Relaxed structures from a DFT study of ZnEt2 adsorbed on bare Cu(111)

They can include metastable forms and reference structures, such as a clean host or a free molecule. Learned potentials proposed many of the starting structures, and made any amorphous part.

A slab (C4Cu108H10Zn), relaxed in rev-vdW-DF2 with the first 54 atoms held:
123
Lattice="13.2553 0 0 -6.6277 11.4794 0 0 0 30.399" pbc="T T F"
Cu 2.946 0 5.066
Cu 7.364 0 5.066
Cu 11.783 0 5.066
Cu 0.737 1.276 5.066
Cu 5.155 1.276 5.066
Cu 9.574 1.276 5.066
Cu -1.473 2.551 5.066
Cu 2.946 2.551 5.066
Cu 7.364 2.551 5.066
Cu 0.737 3.826 5.066
Cu 5.155 3.826 5.066
Cu 9.574 3.826 5.066
Cu -1.473 5.102 5.066
Cu 2.946 5.102 5.066
Cu 7.364 5.102 5.066
Cu -3.682 6.378 5.066
Cu 0.737 6.378 5.066
Cu 5.155 6.378 5.066
Cu -1.473 7.654 5.066
Cu 2.946 7.654 5.066
Cu 7.364 7.654 5.066
Cu -3.682 8.928 5.066
Cu 0.737 8.928 5.066
Cu 5.155 8.928 5.066
Cu -5.891 10.204 5.066
Cu -1.473 10.204 5.066
Cu 2.946 10.204 5.066
Cu 1.473 0 7.15
Cu 5.891 0 7.15
Cu 10.309 0 7.15
Cu -0.737 1.276 7.15
Cu 3.682 1.276 7.15
Cu 8.1 1.276 7.15
Cu 1.473 2.551 7.15
Cu 5.891 2.551 7.15
Cu 10.309 2.551 7.15
Cu -0.737 3.826 7.15
Cu 3.682 3.826 7.15
Cu 8.1 3.826 7.15
Cu -2.946 5.102 7.15
Cu 1.473 5.102 7.15
Cu 5.891 5.102 7.15
Cu -0.737 6.378 7.15
Cu 3.682 6.378 7.15
Cu 8.1 6.378 7.15
Cu -2.946 7.654 7.15
Cu 1.473 7.654 7.15
Cu 5.891 7.654 7.15
Cu -5.155 8.928 7.15
Cu -0.737 8.928 7.15
Cu 3.682 8.928 7.15
Cu -2.946 10.204 7.15
Cu 1.473 10.204 7.15
Cu 5.891 10.204 7.15
Cu 2.198 1.259 9.216
Cu 6.619 1.256 9.218
Cu 11.037 1.261 9.218
Cu -0.007 2.538 9.226
Cu 4.415 2.534 9.212
Cu 8.827 2.528 9.213
Cu 2.197 3.81 9.224
Cu 6.622 3.808 9.217
Cu 11.04 3.816 9.233
Cu -0.014 5.08 9.239
Cu 4.413 5.086 9.214
Cu 8.828 5.084 9.216
Cu -2.216 6.357 9.226
Cu 2.198 6.361 9.217
Cu 6.619 6.361 9.217
Cu -0.008 7.635 9.217
Cu 4.407 7.636 9.219
Cu 8.824 7.642 9.211
Cu -2.221 8.915 9.214
Cu 2.199 8.911 9.219
Cu 6.614 8.912 9.218
Cu -4.431 10.19 9.216
Cu -0.009 10.185 9.219
Cu 4.407 10.188 9.219
Cu -2.219 11.463 9.218
Cu 2.2 11.461 9.219
Cu 6.613 11.46 9.213
Cu 0.722 1.232 11.273
Cu 5.147 1.246 11.289
Cu 9.559 1.248 11.287
Cu 2.954 2.51 11.264
Cu 7.347 2.521 11.287
Cu 11.769 2.524 11.296
Cu 0.744 3.787 11.315
Cu 5.145 3.8 11.284
Cu 9.54 3.791 11.27
Cu -1.507 5.09 11.334
Cu 2.948 5.088 11.271
Cu 7.343 5.076 11.287
Cu 0.722 6.355 11.294
Cu 5.144 6.356 11.287
Cu 9.532 6.366 11.261
Cu -1.486 7.65 11.27
Cu 2.93 7.631 11.289
Cu 7.342 7.632 11.289
Cu -3.7 8.908 11.283
Cu 0.724 8.903 11.291
Cu 5.136 8.905 11.288
Cu -1.487 10.183 11.289
Cu 2.931 10.179 11.29
Cu 7.347 10.176 11.288
Cu -3.695 11.449 11.287
Cu 0.725 11.452 11.288
Cu 5.138 11.454 11.289
Zn -0.33 4.502 13.496
H -2.559 6.058 13.482
H 1.815 2.89 13.591
H 2.8 5.218 13.881
H 9.827 3.721 13.988
C 1.323 3.64 14.232
C -2.013 5.381 14.16
C 2.327 4.682 14.724
C 10.299 4.343 14.768
H -1.57 6.039 14.932
H 0.883 3.069 15.072
H 3.142 4.217 15.305
H 9.483 4.824 15.335
H 1.861 5.447 15.365
H 10.816 3.656 15.456

A slab (C4Cu108H10Zn), relaxed in vdW-DF2 with the first 54 atoms held:
123
Lattice="13.7917 0 0 -6.8958 11.9439 0 0 0 31.629" pbc="T T F"
Cu 3.065 0 5.271
Cu 7.662 0 5.271
Cu 12.259 0 5.271
Cu 0.766 1.327 5.271
Cu 5.363 1.327 5.271
Cu 9.961 1.327 5.271
Cu -1.533 2.655 5.271
Cu 3.065 2.655 5.271
Cu 7.662 2.655 5.271
Cu 0.767 3.981 5.271
Cu 5.363 3.981 5.271
Cu 9.961 3.981 5.271
Cu -1.533 5.308 5.271
Cu 3.065 5.308 5.271
Cu 7.662 5.308 5.271
Cu -3.831 6.636 5.271
Cu 0.766 6.636 5.271
Cu 5.363 6.636 5.271
Cu -1.533 7.963 5.271
Cu 3.065 7.963 5.271
Cu 7.662 7.963 5.271
Cu -3.831 9.289 5.271
Cu 0.767 9.289 5.271
Cu 5.363 9.289 5.271
Cu -6.13 10.617 5.271
Cu -1.533 10.617 5.271
Cu 3.065 10.617 5.271
Cu 1.533 0 7.439
Cu 6.13 0 7.439
Cu 10.726 0 7.439
Cu -0.766 1.327 7.439
Cu 3.831 1.327 7.439
Cu 8.428 1.327 7.439
Cu 1.533 2.655 7.439
Cu 6.13 2.655 7.439
Cu 10.726 2.655 7.439
Cu -0.766 3.981 7.439
Cu 3.831 3.981 7.439
Cu 8.428 3.981 7.439
Cu -3.065 5.308 7.439
Cu 1.533 5.308 7.439
Cu 6.13 5.308 7.439
Cu -0.767 6.636 7.439
Cu 3.831 6.636 7.439
Cu 8.428 6.636 7.439
Cu -3.065 7.963 7.439
Cu 1.533 7.963 7.439
Cu 6.13 7.963 7.439
Cu -5.363 9.289 7.439
Cu -0.767 9.289 7.439
Cu 3.831 9.289 7.439
Cu -3.065 10.617 7.439
Cu 1.533 10.617 7.439
Cu 6.13 10.617 7.439
Cu 2.282 1.298 9.588
Cu 6.879 1.298 9.589
Cu 11.475 1.297 9.588
Cu -0.016 2.624 9.586
Cu 4.583 2.626 9.589
Cu 9.177 2.624 9.589
Cu 2.283 3.953 9.59
Cu 6.88 3.953 9.59
Cu 11.476 3.953 9.589
Cu -0.015 5.281 9.584
Cu 4.583 5.28 9.59
Cu 9.178 5.279 9.59
Cu -2.314 6.608 9.589
Cu 2.284 6.609 9.588
Cu 6.88 6.608 9.589
Cu -0.016 7.937 9.586
Cu 4.581 7.935 9.59
Cu 9.177 7.936 9.588
Cu -2.316 9.263 9.589
Cu 2.282 9.262 9.589
Cu 6.879 9.261 9.59
Cu -4.614 10.589 9.59
Cu -0.017 10.589 9.59
Cu 4.581 10.588 9.59
Cu -2.315 11.916 9.59
Cu 2.282 11.915 9.589
Cu 6.878 11.914 9.588
Cu 0.741 1.281 11.744
Cu 9.936 1.283 11.749
Cu 3.042 2.61 11.742
Cu 7.636 2.611 11.749
Cu 12.233 2.609 11.745
Cu 0.736 3.937 11.737
Cu 9.936 3.936 11.744
Cu -1.548 5.264 11.743
Cu 3.041 5.27 11.744
Cu 7.637 5.267 11.749
Cu 0.741 6.596 11.743
Cu 9.936 6.596 11.74
Cu -1.555 7.923 11.745
Cu 3.04 7.922 11.749
Cu -3.855 9.248 11.75
Cu 5.339 9.248 11.75
Cu -1.557 10.575 11.75
Cu 7.637 10.574 11.75
Cu 0.742 11.901 11.749
Cu 5.339 1.285 11.751
Cu 5.339 3.939 11.751
Cu 5.34 6.594 11.75
Cu 7.638 7.92 11.751
Cu 0.742 9.247 11.751
Cu 3.04 10.575 11.75
Cu -3.855 11.901 11.75
Cu 5.339 11.902 11.75
H 1.295 3.183 14.516
H 10.148 3.939 14.54
H -2.535 6.249 14.546
H 2.43 5.478 14.572
Zn -0.616 4.712 15.283
C 1.184 3.85 15.378
C 10.185 4.568 15.438
C -2.421 5.562 15.392
H 3.336 4.298 15.515
C 2.38 4.83 15.454
H 9.222 5.088 15.504
H 1.174 3.202 16.263
H 10.252 3.895 16.297
H 2.314 5.483 16.328
H -2.42 6.186 16.293

A slab (C4Cu108H10Zn), relaxed in rev-vdW-DF2 with the first 54 atoms held:
123
Lattice="13.2553 0 0 -6.6277 11.4794 0 0 0 30.399" pbc="T T F"
Cu 2.946 0 5.066
Cu 7.364 0 5.066
Cu 11.783 0 5.066
Cu 0.737 1.276 5.066
Cu 5.155 1.276 5.066
Cu 9.574 1.276 5.066
Cu -1.473 2.551 5.066
Cu 2.946 2.551 5.066
Cu 7.364 2.551 5.066
Cu 0.737 3.826 5.066
Cu 5.155 3.826 5.066
Cu 9.574 3.826 5.066
Cu -1.473 5.102 5.066
Cu 2.946 5.102 5.066
Cu 7.364 5.102 5.066
Cu -3.682 6.378 5.066
Cu 0.737 6.378 5.066
Cu 5.155 6.378 5.066
Cu -1.473 7.654 5.066
Cu 2.946 7.654 5.066
Cu 7.364 7.654 5.066
Cu -3.682 8.928 5.066
Cu 0.737 8.928 5.066
Cu 5.155 8.928 5.066
Cu -5.891 10.204 5.066
Cu -1.473 10.204 5.066
Cu 2.946 10.204 5.066
Cu 1.473 0 7.15
Cu 5.891 0 7.15
Cu 10.309 0 7.15
Cu -0.737 1.276 7.15
Cu 3.682 1.276 7.15
Cu 8.1 1.276 7.15
Cu 1.473 2.551 7.15
Cu 5.891 2.551 7.15
Cu 10.309 2.551 7.15
Cu -0.737 3.826 7.15
Cu 3.682 3.826 7.15
Cu 8.1 3.826 7.15
Cu -2.946 5.102 7.15
Cu 1.473 5.102 7.15
Cu 5.891 5.102 7.15
Cu -0.737 6.378 7.15
Cu 3.682 6.378 7.15
Cu 8.1 6.378 7.15
Cu -2.946 7.654 7.15
Cu 1.473 7.654 7.15
Cu 5.891 7.654 7.15
Cu -5.155 8.928 7.15
Cu -0.737 8.928 7.15
Cu 3.682 8.928 7.15
Cu -2.946 10.204 7.15
Cu 1.473 10.204 7.15
Cu 5.891 10.204 7.15
Cu 11.042 1.25 9.23
Cu 2.191 1.258 9.225
Cu 6.623 1.26 9.22
Cu 0 2.521 9.241
Cu 4.414 2.535 9.212
Cu 8.83 2.537 9.217
Cu 2.2 3.812 9.186
Cu 6.617 3.812 9.223
Cu 11.036 3.815 9.209
Cu -0.011 5.084 9.216
Cu 4.405 5.081 9.222
Cu 8.825 5.089 9.221
Cu -2.221 6.365 9.22
Cu 2.197 6.356 9.22
Cu 6.616 6.363 9.214
Cu -0.01 7.633 9.223
Cu 4.407 7.63 9.211
Cu 8.825 7.638 9.216
Cu -2.218 8.915 9.215
Cu 2.199 8.909 9.215
Cu 6.625 8.934 9.244
Cu -4.447 10.188 9.238
Cu -0.006 10.186 9.22
Cu 4.412 10.189 9.223
Cu -2.215 11.463 9.21
Cu 2.199 11.462 9.217
Cu 6.617 11.467 9.219
Cu 5.152 1.255 11.287
Cu 9.557 1.252 11.286
Cu 2.943 2.531 11.261
Cu 7.354 2.529 11.289
Cu 11.75 2.553 11.263
Cu 0.725 3.805 11.285
Cu 5.143 3.803 11.3
Cu 9.552 3.808 11.289
Cu -1.49 5.084 11.284
Cu 2.929 5.079 11.295
Cu 7.348 5.085 11.289
Cu 0.719 6.348 11.303
Cu 5.139 6.348 11.288
Cu 9.557 6.357 11.291
Cu -1.491 7.631 11.289
Cu 2.924 7.622 11.287
Cu 7.349 7.638 11.274
Cu -3.699 8.906 11.271
Cu 0.722 8.901 11.287
Cu 5.117 8.873 11.267
Cu -1.478 10.175 11.29
Cu 2.921 10.176 11.282
Cu 5.129 11.444 11.307
Cu -3.647 11.457 11.261
Cu 0.723 11.456 11.291
Cu 0.737 1.239 11.352
Cu 7.319 10.24 11.393
C -6.472 11.361 13.156
Zn 2.213 3.791 13.318
H 0.486 0.919 13.385
H 5.703 11.363 13.409
H 7.198 9.362 13.994
H -4.649 10.441 13.976
C -5.739 10.408 14.118
H 2.97 1.279 14.965
H 4.312 2.419 15.145
C 2.334 3.362 15.241
H -5.951 10.697 15.164
C 3.29 2.194 15.488
H 1.313 3.135 15.587
H 2.663 4.275 15.761
H 3.355 1.946 16.562

A slab (C4Cu108H10Zn), relaxed in vdW-DF2 with the first 54 atoms held:
123
Lattice="13.7917 0 0 -6.8958 11.9439 0 0 0 31.629" pbc="T T F"
Cu 3.065 0 5.271
Cu 7.662 0 5.271
Cu 12.259 0 5.271
Cu 0.766 1.327 5.271
Cu 5.363 1.327 5.271
Cu 9.961 1.327 5.271
Cu -1.533 2.655 5.271
Cu 3.065 2.655 5.271
Cu 7.662 2.655 5.271
Cu 0.767 3.981 5.271
Cu 5.363 3.981 5.271
Cu 9.961 3.981 5.271
Cu -1.533 5.308 5.271
Cu 3.065 5.308 5.271
Cu 7.662 5.308 5.271
Cu -3.831 6.636 5.271
Cu 0.766 6.636 5.271
Cu 5.363 6.636 5.271
Cu -1.533 7.963 5.271
Cu 3.065 7.963 5.271
Cu 7.662 7.963 5.271
Cu -3.831 9.289 5.271
Cu 0.767 9.289 5.271
Cu 5.363 9.289 5.271
Cu -6.13 10.617 5.271
Cu -1.533 10.617 5.271
Cu 3.065 10.617 5.271
Cu 1.533 0 7.439
Cu 6.13 0 7.439
Cu 10.726 0 7.439
Cu -0.766 1.327 7.439
Cu 3.831 1.327 7.439
Cu 8.428 1.327 7.439
Cu 1.533 2.655 7.439
Cu 6.13 2.655 7.439
Cu 10.726 2.655 7.439
Cu -0.766 3.981 7.439
Cu 3.831 3.981 7.439
Cu 8.428 3.981 7.439
Cu -3.065 5.308 7.439
Cu 1.533 5.308 7.439
Cu 6.13 5.308 7.439
Cu -0.767 6.636 7.439
Cu 3.831 6.636 7.439
Cu 8.428 6.636 7.439
Cu -3.065 7.963 7.439
Cu 1.533 7.963 7.439
Cu 6.13 7.963 7.439
Cu -5.363 9.289 7.439
Cu -0.767 9.289 7.439
Cu 3.831 9.289 7.439
Cu -3.065 10.617 7.439
Cu 1.533 10.617 7.439
Cu 6.13 10.617 7.439
Cu 2.279 1.296 9.587
Cu 6.879 1.298 9.588
Cu 11.482 1.297 9.583
Cu -0.014 2.624 9.59
Cu 4.578 2.626 9.587
Cu 9.181 2.624 9.589
Cu 2.282 3.953 9.557
Cu 6.876 3.956 9.589
Cu 11.476 3.954 9.586
Cu -0.012 5.274 9.591
Cu 4.572 5.276 9.595
Cu 9.177 5.278 9.588
Cu -2.315 6.608 9.586
Cu 2.286 6.6 9.595
Cu 6.876 6.612 9.586
Cu -0.015 7.932 9.589
Cu 4.586 7.933 9.586
Cu 9.171 7.938 9.586
Cu -2.317 9.267 9.583
Cu 2.282 9.259 9.588
Cu 6.893 9.286 9.625
Cu -4.647 10.587 9.628
Cu -0.014 10.588 9.587
Cu 4.588 10.585 9.585
Cu -2.318 11.911 9.585
Cu 2.283 11.914 9.587
Cu 6.893 11.892 9.62
Cu 0.744 1.297 11.732
Cu 5.348 1.284 11.747
Cu 9.932 1.288 11.748
Cu 3.049 2.611 11.744
Cu 7.64 2.611 11.746
Cu 12.233 2.617 11.741
Cu -1.56 5.265 11.744
Cu 7.637 5.261 11.75
Cu 5.334 6.589 11.745
Cu 9.94 6.586 11.747
Cu -1.551 7.917 11.747
Cu 3.038 7.913 11.747
Cu 7.641 7.899 11.728
Cu -3.836 9.229 11.717
Cu 0.742 9.248 11.749
Cu 5.317 9.237 11.725
Cu -1.551 10.572 11.746
Cu 3.033 10.573 11.746
Cu -3.835 11.914 11.725
Cu 0.743 11.9 11.749
Cu 5.313 11.912 11.722
Cu 0.738 3.946 11.764
Cu 5.348 3.937 11.756
Cu 9.936 3.939 11.752
Cu 3.036 5.26 11.785
Cu 0.738 6.6 11.753
Cu 7.631 10.576 12.105
Zn 2.279 3.904 13.866
C 7.489 10.599 14.162
H 6.708 9.874 14.396
H -6.674 11.597 14.402
H -4.618 9.287 14.661
H -4.205 11.004 14.661
C -4.994 10.286 14.898
H 1.29 1.542 15.697
H 3.052 1.481 15.711
C 2.239 3.516 15.85
H -5.156 10.326 15.984
C 2.185 2.001 16.127
H 1.366 4.033 16.254
H 3.133 3.975 16.278
H 2.17 1.798 17.204
